Relaxed surfaces of CuLiSiS3 (Cc)

Miller indices refer to the conventional cell with roughly a = 11.2 Å, b = 6.5 Å, c = 6.0 Å, beta = 90.3°. A slab's termination, or an adsorbate's site, needn't be the most stable one. Unless it was free, the lattice is the bulk crystal's, which may come from another functional.

A (010) slab (8 Cu, 8 Li, 24 S and 8 Si atoms), relaxed in r2SCAN+rVV10:
48
Lattice="6.0192 0 0 -0.0145 11.1497 0 0 0 25.2069" pbc="T T F"
S 5.155 0.111 6.951
S 5.444 7.291 7.145
S 5.536 3.794 7.233
Li 3.191 3.716 7.258
Si 3.31 0.049 7.766
Cu 3.357 7.515 7.793
S 2.297 9.42 8.096
S 2.238 1.751 8.206
Si 5.926 5.577 8.206
Cu 5.974 1.802 8.29
Li 5.921 9.377 8.252
S 2.19 5.668 8.395
Cu 3.083 1.749 10.342
S 5.184 5.614 10.296
Si 2.961 5.53 10.44
Li 2.964 9.24 10.44
S 5.338 1.695 10.491
S 5.36 9.315 10.618
S 2.413 3.731 11.328
S 2.346 7.221 11.51
Cu 0.083 7.321 11.529
Si 5.89 11.115 11.515
S 2.118 0.063 11.636
Li 0.039 3.708 11.574
S 5.127 0.063 13.571
Li 3.048 3.708 13.633
S 5.356 7.221 13.697
Cu 3.092 7.321 13.678
Si 2.88 11.115 13.692
S 5.422 3.731 13.879
S 2.35 9.315 14.589
S 2.329 1.695 14.716
Si 5.971 5.53 14.767
Li 5.974 9.24 14.767
Cu 0.073 1.749 14.864
S 2.174 5.614 14.911
S 5.2 5.668 16.812
Cu 2.964 1.802 16.917
S 5.248 1.751 17.001
Si 2.916 5.577 17.001
Li 2.911 9.377 16.955
S 5.306 9.42 17.111
Si 0.3 0.049 17.441
Cu 0.347 7.515 17.414
Li 0.181 3.716 17.949
S 2.527 3.794 17.974
S 2.435 7.291 18.062
S 2.146 0.111 18.256

A (110) slab (4 Cu, 4 Li, 12 S and 4 Si atoms), relaxed in r2SCAN+rVV10 with the first 8 atoms held:
24
Lattice="6.0192 0 0 -0.0072 6.4523 0 0 0 23.7848" pbc="T T F"
Li 3.05 2.197 10.909
Si 5.957 4.358 10.963
S 2.169 4.503 11.018
S 5.426 2.353 11.101
S 5.179 5.473 12.684
Si 2.947 5.45 12.837
S 2.377 1.005 12.88
Cu 0.117 1.102 12.904
S 5.205 2.073 6.912
S 2.372 4.224 7.177
Si 3.346 2.478 7.646
Cu 0.24 3.839 7.738
S 2.414 1.085 8.859
Li 0.014 1.201 9.019
Cu 3.136 5.345 9.053
S 5.395 5.318 9.192
S 2.458 4.364 14.54
Cu 3.053 2.129 14.762
S 5.323 2.112 14.812
Li 0.061 4.382 14.807
Si 0.321 0.904 16.151
Li 3.199 5.831 16.341
S 2.17 1.49 16.77
S 5.533 5.615 16.82

A (010) slab (12 Cu, 12 Li, 36 S and 12 Si atoms), relaxed in r2SCAN+rVV10 with the first 24 atoms held:
72
Lattice="6.0192 0 0 -0.0145 11.1497 0 0 0 31.704" pbc="T T F"
S 5.179 0.094 13.567
Li 3.042 3.732 13.633
S 5.372 7.284 13.72
Cu 3.112 7.356 13.65
Si 2.932 11.146 13.688
S 5.419 3.77 13.878
S 2.402 9.345 14.578
S 2.37 1.71 14.735
Cu 0.11 1.781 14.805
Si 5.949 5.571 14.768
Li 0.025 9.307 14.822
S 2.162 5.669 14.888
S 5.172 5.669 16.816
Cu 3.12 1.781 16.899
Si 2.94 5.571 16.936
Li 3.035 9.307 16.882
S 5.379 1.71 16.969
S 5.411 9.345 17.126
S 2.409 3.77 17.826
S 2.363 7.284 17.984
Si 5.942 11.146 18.016
S 2.169 0.094 18.137
Li 0.033 3.732 18.071
Cu 0.103 7.356 18.054
S 5.182 0.141 6.945
S 5.469 7.32 7.15
S 5.557 3.824 7.243
Li 3.211 3.746 7.253
Si 3.338 0.078 7.764
Cu 3.381 7.543 7.795
S 2.324 9.451 8.099
S 2.266 1.781 8.204
Si 5.949 5.608 8.213
Li 5.947 9.408 8.249
Cu 6.002 1.827 8.287
S 2.213 5.696 8.395
Cu 3.115 1.779 10.338
S 5.203 5.645 10.305
Si 2.982 5.556 10.439
Li 2.995 9.27 10.44
S 5.371 1.725 10.489
S 5.392 9.345 10.615
S 2.43 3.756 11.325
S 2.358 7.25 11.5
Cu 0.093 7.353 11.547
Si 5.925 11.143 11.513
S 2.155 0.095 11.638
Li 0.055 3.737 11.578
S 5.165 0.095 20.066
Li 3.065 3.737 20.126
S 5.367 7.25 20.204
Cu 3.102 7.353 20.157
Si 2.916 11.143 20.191
S 5.439 3.756 20.379
S 2.382 9.345 21.089
S 2.362 1.725 21.215
Si 5.992 5.556 21.265
Li 6.005 9.27 21.264
Cu 0.106 1.779 21.366
S 2.194 5.645 21.399
S 5.222 5.696 23.309
Cu 2.993 1.827 23.417
S 5.276 1.781 23.5
Si 2.939 5.608 23.491
Li 2.937 9.408 23.455
S 5.334 9.451 23.605
Si 0.329 0.078 23.94
Cu 0.371 7.543 23.909
Li 0.201 3.746 24.451
S 2.548 3.824 24.461
S 2.46 7.32 24.554
S 2.172 0.141 24.759
